Relaxed structures: P21/c Ba2Bi2O5(10-1) on Fd-3m C(111)

1 cell of Ba2Bi2O5(10-1) on 12 of C(111), with [010] along [01-1]; the film is strained by +1.1% and +0.1% in the plane and −0.2% along its normal. The learned potential PET-MAD placed the film on the substrate, for up to three pairs of terminations. DFT then relaxed up to 6 Å on each side of the interface, with the rest of the substrate held and the rest of the film rigid, and the same atoms of each slab alone.

The strained slab of P21/c Ba2Bi2O5(10-1) alone (16 Ba, 16 Bi and 40 O atoms), relaxed in r2SCAN+rVV10:
72
Lattice="-3.7747 -6.5379 0 7.5494 -4.3586 0 0 0 32" pbc="T T F"
O 4.146 -8.844 6.632
Ba 2.367 -6.876 6.582
Bi -2.369 -6.26 6.762
O 0.855 -8.688 7.038
O 0.084 -5.145 7.165
O -0.093 -0.922 7.619
Bi 2.918 -3.047 7.659
O 3.765 -4.952 7.839
Ba -1.592 -2.947 7.881
Ba 2.434 -9.877 8.832
O -2.018 -5.878 8.885
Bi 0.079 -5.799 9.176
O 3.515 -7.528 9.289
O 3.367 -2.529 9.648
O -0.118 -3.91 10.014
Bi 3.385 -5.66 10.15
O 5.465 -5.612 10.394
Ba 0.879 -1.551 10.388
Ba 5.177 -8.429 11.454
O -0.65 -6.532 11.51
Bi 0.382 -8.322 11.722
O 3.695 -10.492 11.843
O 3.074 -6.551 12.197
O 2.461 -2.615 12.552
Bi 5.777 -4.786 12.68
Ba 0.998 -4.702 12.915
O -0.793 -2.263 12.948
O 0.758 -7.501 13.979
Ba -2.271 -7.173 14.028
Bi 2.838 -7.455 14.249
O -1.21 -4.86 14.384
O 6.419 -4.128 14.731
O 2.714 -5.563 15.08
Bi -1.323 -2.97 15.221
Ba 3.789 -3.26 15.44
O 0.756 -2.939 15.483
O 2.314 -8.166 16.511
Ba 0.513 -5.725 16.551
Bi 3.292 -10.002 16.789
O -0.944 -7.814 16.91
O -1.566 -3.873 17.264
O 5.371 -4.295 17.619
Bi 1.138 -2.107 17.746
Ba 3.908 -6.382 17.982
O 2.117 -3.943 18.015
O 3.668 -9.181 19.046
Ba 0.639 -8.853 19.095
Bi -1.801 -4.776 19.316
O 1.7 -6.54 19.451
O 1.78 -1.449 19.798
O 5.624 -7.243 20.147
Bi 1.587 -4.65 20.288
Ba 6.699 -4.94 20.506
O 3.666 -4.62 20.55
Ba 3.45 -7.383 21.609
O -2.336 -5.444 21.595
Bi -1.361 -7.279 21.872
O 1.936 -9.447 21.998
O 1.335 -5.733 22.346
O 0.714 -1.546 22.72
Bi 3.956 -3.654 22.828
O 4.899 -5.533 23.124
Ba -0.776 -3.657 23.18
Ba 3.456 -10.233 24.143
O -0.918 -6.621 24.161
O 4.473 -7.926 24.386
Bi 1.15 -6.35 24.354
O 4.51 -3.348 24.855
O 1.023 -4.417 24.951
Bi 4.749 -6.03 25.25
Ba 1.867 -2.225 25.438
O -0.751 -1.676 25.372
